Relaxed crystal structures

Zr2Ge3 (Imma), relaxed in r2SCAN:
{"group": "Imma", "cell": {"a": 3.791, "b": 3.825, "c": 51.001}, "sites": [["Zr", "4e", 0, 0.25, 0.0284], ["Zr", "4e", 0, 0.25, 0.2816], ["Zr", "4e", 0, 0.25, 0.5717], ["Zr", "4e", 0, 0.25, 0.8674], ["Ge", "4e", 0, 0.25, 0.0825], ["Ge", "4e", 0, 0.25, 0.1754], ["Ge", "4e", 0, 0.25, 0.3826], ["Ge", "4e", 0, 0.25, 0.5177], ["Ge", "4e", 0, 0.25, 0.6753], ["Ge", "4e", 0, 0.25, 0.7673]]}

Zr2Ge3 (Fdd2), relaxed in r2SCAN:
{"group": "Fdd2", "cell": {"a": 8.664, "b": 13.445, "c": 6.442}, "sites": [["Zr", "16b", 0.1849, 0.0491, 0], ["Ge", "8a", 0, 0, 0.6466], ["Ge", "16b", 0.1509, 0.1258, 0.4212]]}

Zr2Ge3 (C2/c), relaxed in r2SCAN:
{"group": "C2/c", "cell": {"a": 8.44, "b": 6.546, "c": 7.561, "beta": 116.93}, "sites": [["Zr", "8f", 0.2401, 0.9841, 0.3658], ["Ge", "4e", 0, 0.5981, 0.25], ["Ge", "8f", -0.0092, 0.8075, 0.5296]]}

Zr2Ge3 (C2221), relaxed in r2SCAN:
{"group": "C222_1", "cell": {"a": 5.331, "b": 12.999, "c": 5.387}, "sites": [["Zr", "4a", 0.7824, 0, 0], ["Zr", "4b", 0, 0.7511, 0.25], ["Ge", "4b", 0, 0.1806, 0.25], ["Ge", "8c", 0.3106, 0.0954, 0.9487]]}

Zr2Ge3 (I-4m2), relaxed in r2SCAN:
{"group": "I-4m2", "cell": {"a": 3.804, "c": 25.554}, "sites": [["Zr", "4f", 0, 0.5, 0.0433], ["Zr", "4e", 0, 0, 0.6644], ["Ge", "4f", 0, 0.5, 0.9348], ["Ge", "4e", 0, 0, 0.1344], ["Ge", "2c", 0, 0.5, 0.25], ["Ge", "2d", 0, 0.5, 0.75]]}

Zr2Ge3 (Pmma), relaxed in r2SCAN:
{"group": "Pmma", "cell": {"a": 3.803, "b": 3.828, "c": 101.461}, "sites": [["Zr", "2f", 0.25, 0.5, 0.9856], ["Zr", "2e", 0.25, 0, 0.0358], ["Zr", "2e", 0.25, 0, 0.9354], ["Zr", "2f", 0.25, 0.5, 0.086], ["Zr", "2f", 0.25, 0.5, 0.8853], ["Zr", "2e", 0.25, 0, 0.1362], ["Zr", "2e", 0.25, 0, 0.8352], ["Zr", "2f", 0.25, 0.5, 0.1865], ["Zr", "2f", 0.25, 0.5, 0.7831], ["Zr", "2e", 0.25, 0, 0.2599], ["Zr", "2e", 0.25, 0, 0.7084], ["Zr", "2f", 0.25, 0.5, 0.3347], ["Zr", "2f", 0.25, 0.5, 0.6336], ["Zr", "2e", 0.25, 0, 0.4094], ["Zr", "2e", 0.25, 0, 0.5589], ["Zr", "2f", 0.25, 0.5, 0.4842], ["Ge", "2e", 0.25, 0, 0.0088], ["Ge", "2f", 0.25, 0.5, 0.9586], ["Ge", "2f", 0.25, 0.5, 0.059], ["Ge", "2e", 0.25, 0, 0.9084], ["Ge", "2e", 0.25, 0, 0.1092], ["Ge", "2f", 0.25, 0.5, 0.8583], ["Ge", "2f", 0.25, 0.5, 0.1593], ["Ge", "2e", 0.25, 0, 0.8081], ["Ge", "2e", 0.25, 0, 0.2093], ["Ge", "2f", 0.25, 0.5, 0.2383], ["Ge", "2e", 0.25, 0, 0.7617], ["Ge", "2f", 0.25, 0.5, 0.733], ["Ge", "2f", 0.25, 0.5, 0.2843], ["Ge", "2e", 0.25, 0, 0.3132], ["Ge", "2f", 0.25, 0.5, 0.6869], ["Ge", "2e", 0.25, 0, 0.6581], ["Ge", "2e", 0.25, 0, 0.3592], ["Ge", "2f", 0.25, 0.5, 0.3879], ["Ge", "2e", 0.25, 0, 0.6121], ["Ge", "2f", 0.25, 0.5, 0.5834], ["Ge", "2f", 0.25, 0.5, 0.4339], ["Ge", "2e", 0.25, 0, 0.4627], ["Ge", "2f", 0.25, 0.5, 0.5374], ["Ge", "2e", 0.25, 0, 0.5086]]}

Zr2Ge3 (Immm), relaxed in r2SCAN:
{"group": "Immm", "cell": {"a": 3.808, "b": 3.79, "c": 25.725}, "sites": [["Zr", "4i", 0, 0, 0.0869], ["Zr", "4j", 0.5, 0, 0.7072], ["Ge", "4i", 0, 0, 0.6163], ["Ge", "4j", 0.5, 0, 0.1854], ["Ge", "2b", 0, 0.5, 0.5], ["Ge", "2d", 0.5, 0, 0.5]]}
